Relaxed structures from a DFT study of these cases:
- V (Im-3m)
- pseudomorphic V on bare TiN(100)

They can include metastable forms and reference structures, such as a clean host or a free molecule. Learned potentials proposed many of the starting structures, and made any amorphous part.

Whole layers (N8Ti8V, net moment 2.2 μB), relaxed in r2SCAN+rVV10 with the first 4 atoms held:
17
Lattice="2.4854 -1.6569 0 1.6569 2.4854 0 0 0 36.8" pbc="T T F"
Ti 0 0 2
N 2.071 0.414 2
N 0 0 4.112
Ti 2.071 0.414 4.112
Ti 2.485 -1.655 6.226
N 2.071 0.416 6.232
N 2.485 -1.654 8.323
Ti 2.071 0.418 8.361
Ti 2.486 -1.652 10.438
N 2.071 0.419 10.457
Ti 2.071 0.42 12.544
N 2.486 -1.651 12.567
Ti 2.486 -1.651 14.704
N 2.071 0.42 14.67
N 2.485 -1.651 16.765
Ti 2.071 0.421 16.759
V 2.484 -1.653 18.754

Whole layers (N8Ti8V, net moment 3.4 μB), relaxed in r2SCAN+rVV10 with the first 4 atoms held:
17
Lattice="2.4854 -1.6569 0 1.6569 2.4854 0 0 0 36.8" pbc="T T F"
Ti 0 0 2
N 2.071 0.414 2
N 0 0 4.112
Ti 2.071 0.414 4.112
Ti 0 0 6.234
N 2.071 0.414 6.229
N 0 0 8.326
Ti 2.071 0.414 8.359
Ti 0 0 10.431
N 2.071 0.414 10.464
N 0 0 12.561
Ti 2.071 0.414 12.566
Ti 0 0 14.688
N 2.071 0.414 14.655
Ti 2.071 0.414 16.678
N 0 0 16.961
V 1.243 -0.828 18.807

Whole layers (N8Ti8V, net moment 0.6 μB), relaxed in PBEsol with the first 4 atoms held:
17
Lattice="2.4854 -1.6569 0 1.6569 2.4854 0 0 0 36.8" pbc="T T F"
Ti 0 0 2
N 2.071 0.414 2
N 0 0 4.112
Ti 2.071 0.414 4.112
Ti 0.001 0 6.202
N 2.072 0.414 6.215
N 0.001 0 8.288
Ti 2.072 0.414 8.329
Ti 0.001 0 10.392
N 2.072 0.414 10.404
N 0.002 0 12.504
Ti 2.073 0.414 12.472
Ti 0.002 0 14.618
N 2.073 0.414 14.58
Ti 2.073 0.414 16.636
N 0.002 0 16.69
V 0.002 0 18.557

Whole layers (N8Ti8V, net moment 0.5 μB), relaxed in rev-vdW-DF2 with the first 4 atoms held:
17
Lattice="2.4854 -1.6569 0 1.6569 2.4854 0 0 0 36.8" pbc="T T F"
Ti 0 0 2
N 2.071 0.414 2
N 0 0 4.112
Ti 2.071 0.414 4.112
Ti 0 0 6.222
N 2.071 0.414 6.238
N 0 0 8.327
Ti 2.071 0.414 8.369
Ti 2.485 -1.657 10.452
N 2.071 0.414 10.461
Ti 2.071 0.414 12.545
N 2.485 -1.657 12.582
N 2.07 0.414 14.676
Ti 4.141 0.829 14.714
Ti 2.07 0.414 16.753
N 4.141 0.829 16.802
V 4.141 0.829 18.695

Whole layers (N8Ti8V, net moment 1.9 μB), relaxed in RPBE with the first 4 atoms held:
17
Lattice="2.4854 -1.6569 0 1.6569 2.4854 0 0 0 36.8" pbc="T T F"
Ti 0 0 2
N 2.071 0.414 2
N 0 0 4.112
Ti 2.071 0.414 4.112
Ti 0 0 6.264
N 2.071 0.414 6.274
N 0 0 8.399
Ti 2.071 0.414 8.44
Ti 0 0 10.55
N 2.071 0.414 10.568
N 0 0 12.716
Ti 2.071 0.414 12.69
N 2.072 0.414 14.847
Ti 0.001 0 14.889
N 0.001 0 16.999
Ti 2.072 0.414 16.96
V 0.001 0 18.943

Whole layers (N8Ti8V2, net moment 0.4 μB), relaxed in r2SCAN+rVV10 with the first 4 atoms held:
18
Lattice="2.4854 -1.6569 0 1.6569 2.4854 0 0 0 36.8" pbc="T T F"
Ti 0 0 2
N 2.071 0.414 2
N 0 0 4.112
Ti 2.071 0.414 4.112
Ti 0 0 6.217
N 2.071 0.414 6.234
N 0.001 0 8.319
Ti 2.072 0.414 8.362
Ti 0.001 0 10.441
N 2.072 0.414 10.447
Ti 2.073 0.414 12.524
N 0.002 0 12.568
Ti 0.002 0 14.703
N 2.073 0.414 14.665
N 0.002 0 16.736
Ti 2.073 0.414 16.802
V 0.002 0 18.703
V 2.074 0.414 19.931

Whole layers (N8Ti8V2), relaxed in PBEsol with the first 4 atoms held:
18
Lattice="2.4854 -1.6569 0 1.6569 2.4854 0 0 0 36.8" pbc="T T F"
Ti 0 0 2
N 2.071 0.414 2
N 0 0 4.112
Ti 2.071 0.414 4.112
Ti 0 0 6.201
N 2.071 0.414 6.216
N 0 0 8.288
Ti 2.071 0.414 8.33
Ti 0 0 10.395
N 2.071 0.414 10.402
N 2.485 -1.657 12.507
Ti 2.071 0.415 12.466
Ti 2.484 -1.656 14.62
N 2.07 0.415 14.591
N 2.484 -1.656 16.659
Ti 2.07 0.415 16.692
V 4.141 0.829 18.604
V 2.069 0.415 19.784

Whole layers (N8Ti8V2), relaxed in rev-vdW-DF2 with the first 4 atoms held:
18
Lattice="2.4854 -1.6569 0 1.6569 2.4854 0 0 0 36.8" pbc="T T F"
Ti 0 0 2
N 2.071 0.414 2
N 0 0 4.112
Ti 2.071 0.414 4.112
Ti 2.485 -1.657 6.221
N 2.071 0.414 6.238
N 2.485 -1.657 8.327
Ti 2.07 0.414 8.37
N 2.07 0.415 10.459
Ti 4.141 0.829 10.454
Ti 2.07 0.415 12.54
N 4.141 0.829 12.585
N 2.069 0.415 14.686
Ti 4.141 0.829 14.719
Ti 2.068 0.415 16.812
N 4.14 0.829 16.77
V 4.138 0.83 18.737
V 2.066 0.416 19.939

Whole layers (N8Ti8V2), relaxed in RPBE with the first 4 atoms held:
18
Lattice="2.4854 -1.6569 0 1.6569 2.4854 0 0 0 36.8" pbc="T T F"
Ti 0 0 2
N 2.071 0.414 2
N 0 0 4.112
Ti 2.071 0.414 4.112
Ti 0.001 0 6.258
N 2.072 0.414 6.276
N 0.002 0 8.398
Ti 2.073 0.414 8.44
Ti 0.003 -0.001 10.558
N 2.074 0.414 10.56
N 0.003 -0.001 12.721
Ti 2.074 0.413 12.671
Ti 0.004 -0.001 14.897
N 2.075 0.413 14.855
N 0.004 -0.001 16.969
Ti 2.075 0.413 17.015
V 0.005 -0.001 18.968
V 2.077 0.413 20.223

Whole layers (N8Ti8V3, net moment 0.2 μB), relaxed in r2SCAN+rVV10 with the first 4 atoms held:
19
Lattice="2.4854 -1.6569 0 1.6569 2.4854 0 0 0 36.8" pbc="T T F"
Ti 0 0 2
N 2.071 0.414 2
N 0 0 4.112
Ti 2.071 0.414 4.112
Ti 0 0 6.219
N 2.071 0.415 6.233
N 2.485 -1.656 8.317
Ti 2.071 0.415 8.365
Ti 2.485 -1.656 10.434
N 2.071 0.415 10.452
Ti 2.071 0.415 12.528
N 2.485 -1.656 12.566
Ti 2.486 -1.656 14.709
N 2.071 0.416 14.659
N 0.001 0.001 16.753
Ti 2.072 0.416 16.773
V 0.002 0.002 18.723
V 2.073 0.416 20.111
V 0.001 0.002 21.44

Whole layers (N8Ti8V3), relaxed in PBEsol with the first 4 atoms held:
19
Lattice="2.4854 -1.6569 0 1.6569 2.4854 0 0 0 36.8" pbc="T T F"
Ti 0 0 2
N 2.071 0.414 2
N 0 0 4.112
Ti 2.071 0.414 4.112
Ti 0 0 6.203
N 2.071 0.414 6.215
N 0 0 8.286
Ti 2.071 0.414 8.332
Ti 0 0 10.389
N 2.071 0.414 10.407
N 0 0 12.505
Ti 2.071 0.414 12.47
Ti 0 0 14.625
N 2.071 0.415 14.584
N 0.001 0 16.676
Ti 2.072 0.415 16.661
V 0.001 0 18.623
V 2.072 0.415 19.991
V 0.001 0.001 21.289

Whole layers (N8Ti8V3), relaxed in rev-vdW-DF2 with the first 4 atoms held:
19
Lattice="2.4854 -1.6569 0 1.6569 2.4854 0 0 0 36.8" pbc="T T F"
Ti 0 0 2
N 2.071 0.414 2
N 0 0 4.112
Ti 2.071 0.414 4.112
Ti 0 0.001 6.222
N 2.071 0.415 6.238
N 0.001 0.001 8.325
Ti 2.072 0.416 8.373
Ti 0.001 0.002 10.448
N 2.072 0.416 10.464
Ti 2.072 0.417 12.545
N 0.001 0.003 12.582
Ti 0.002 0.003 14.725
N 2.073 0.417 14.68
N 0.003 0.004 16.789
Ti 2.074 0.418 16.781
V 0.003 0.004 18.757
V 2.075 0.419 20.135
V 0.004 0.005 21.453

Whole layers (N8Ti8V3), relaxed in RPBE with the first 4 atoms held:
19
Lattice="2.4854 -1.6569 0 1.6569 2.4854 0 0 0 36.8" pbc="T T F"
Ti 0 0 2
N 2.071 0.414 2
N 0 0 4.112
Ti 2.071 0.414 4.112
Ti 0 0 6.255
N 2.071 0.414 6.276
N 0 0 8.392
Ti 2.071 0.414 8.445
Ti 0 0 10.546
N 2.071 0.414 10.563
N 0 0 12.715
Ti 2.071 0.414 12.67
N 2.071 0.414 14.841
Ti 0 0 14.898
N 0 0 16.985
Ti 2.071 0.414 16.973
V 0 0 18.979
V 2.071 0.414 20.399
V 0 0 21.755
